Relaxed surfaces of HfTeS (P2/m)

Miller indices refer to the conventional cell with roughly a = 14.1 Å, b = 3.8 Å, c = 15.1 Å, beta = 92.3°. A slab's termination, or an adsorbate's site, needn't be the most stable one. Unless it was free, the lattice is the bulk crystal's, which may come from another functional.

A (20-1) slab (20 Hf, 20 S and 20 Te atoms), relaxed in r2SCAN+rVV10:
60
Lattice="3.8053 0 0 0 32.7445 0 0 0 25.3352" pbc="T T F"
Te 1.903 14.241 7.52
Te 0 30.506 7.513
Te 1.903 1.21 7.614
Te 1.903 7.744 7.611
Te 0 23.876 7.57
S 1.903 27.125 7.961
S 0 4.416 8.075
S 0 10.947 8.062
S 1.903 20.54 8.132
S 0 17.486 8.154
Hf 0 26.169 9.326
Hf 1.903 29.265 9.301
Hf 1.903 3.457 9.436
Hf 0 6.549 9.438
Hf 1.903 10.003 9.42
Hf 0 13.116 9.404
Hf 1.903 22.722 9.43
Hf 0 32.731 9.375
Hf 1.903 16.364 9.46
Hf 0 19.612 9.514
S 0 28.319 10.664
S 1.903 5.586 10.797
S 1.903 12.161 10.77
S 0 15.232 10.773
S 0 21.805 10.81
Te 1.903 31.513 11.137
Te 0 2.219 11.223
Te 0 8.804 11.247
Te 1.903 25.017 11.184
Te 1.903 18.493 11.399
Te 1.903 27.948 13.936
Te 0 4.893 14.088
Te 0 11.478 14.112
Te 1.903 14.928 14.198
Te 1.903 21.424 14.151
S 1.903 8.111 14.538
S 0 24.636 14.525
S 1.903 1.535 14.566
S 0 31.209 14.563
S 0 18.122 14.671
Hf 0 26.829 15.821
Hf 0 0.58 15.931
Hf 1.903 3.693 15.916
Hf 0 7.147 15.897
Hf 1.903 10.239 15.9
Hf 1.903 23.72 15.905
Hf 1.903 30.077 15.875
Hf 0 13.711 15.96
Hf 1.903 17.176 16.034
Hf 0 20.272 16.009
S 1.903 25.902 17.203
S 0 28.955 17.181
S 0 2.749 17.273
S 0 9.281 17.26
S 1.903 19.317 17.374
Te 1.903 5.953 17.724
Te 1.903 12.486 17.721
Te 0 15.935 17.822
Te 0 22.565 17.765
Te 1.903 32.2 17.815

A (30-1) slab (30 Hf, 30 S and 30 Te atoms), relaxed in r2SCAN+rVV10 with the first 54 atoms held:
90
Lattice="3.8053 0 0 0 46.8929 0 0 0 32.0383" pbc="T T F"
Te 1.903 15.411 12.034
S 0 18.653 12.04
Hf 0 27.451 12.111
S 0 36.241 12.282
Te 1.903 39.47 12.281
Te 0 11.994 12.448
Hf 1.903 24.375 12.586
Hf 0 20.953 13.077
S 0 29.752 13.152
Te 1.903 33.064 13.299
Te 0 5.485 13.361
S 1.903 8.73 13.356
Hf 1.903 17.893 13.523
S 1.903 26.709 13.604
Hf 0 14.464 13.959
S 1.903 2.219 14.314
Hf 1.903 11.034 14.396
S 1.903 20.198 14.562
Te 0 23.443 14.558
Te 1.903 42.756 14.62
Hf 0 7.974 14.841
S 0 46.069 14.766
Hf 1.903 4.553 15.333
Te 0 16.934 15.471
Te 1.903 36.351 15.637
S 0 39.579 15.636
Hf 0 1.476 15.807
S 0 10.275 15.878
Te 1.903 13.516 15.884
Hf 1.903 45.142 16.226
Te 1.903 29.875 16.568
S 0 33.116 16.574
Hf 0 41.915 16.645
S 0 3.812 16.816
Te 1.903 7.041 16.815
Te 0 26.458 16.982
Hf 1.903 38.839 17.119
Hf 0 35.417 17.611
S 0 44.216 17.686
Te 1.903 0.635 17.832
Te 0 19.948 17.895
S 1.903 23.193 17.89
Hf 1.903 32.357 18.057
S 1.903 41.172 18.138
Hf 0 28.928 18.493
S 1.903 16.683 18.848
Hf 1.903 25.498 18.929
S 1.903 34.662 19.096
Te 0 37.907 19.091
Te 1.903 10.327 19.154
S 0 13.64 19.3
Hf 0 22.438 19.375
Hf 1.903 19.016 19.867
Te 0 31.397 20.004
Te 0 44.458 7.929
Te 1.903 1.56 8.326
Te 0 37.918 8.821
S 1.903 41.2 8.832
Hf 0 46.797 9.444
S 1.903 34.653 9.785
Hf 1.903 43.475 9.928
Te 1.903 28.292 10.082
S 0 31.605 10.233
Hf 0 40.395 10.301
Hf 1.903 36.978 10.801
Te 1.903 21.887 11.105
S 0 25.115 11.102
Hf 0 33.899 11.274
S 0 42.698 11.374
Te 1.903 45.947 11.444
Hf 1.903 30.676 11.688
Te 1.903 3.891 20.191
S 0 7.131 20.169
Hf 0 15.936 20.34
S 0 24.741 20.415
Te 1.903 27.977 20.414
Hf 1.903 12.71 20.767
S 0 0.666 21.133
Hf 0 9.476 21.172
S 0 18.275 21.348
Te 1.903 21.505 21.347
Hf 1.903 6.394 21.655
Hf 0 2.97 22.152
S 0 11.776 22.215
Te 1.903 15.097 22.369
S 1.903 8.727 22.661
Hf 1.903 46.885 22.722
Te 0 5.463 23.632
S 1.903 2.225 23.705
Te 0 45.373 24.084
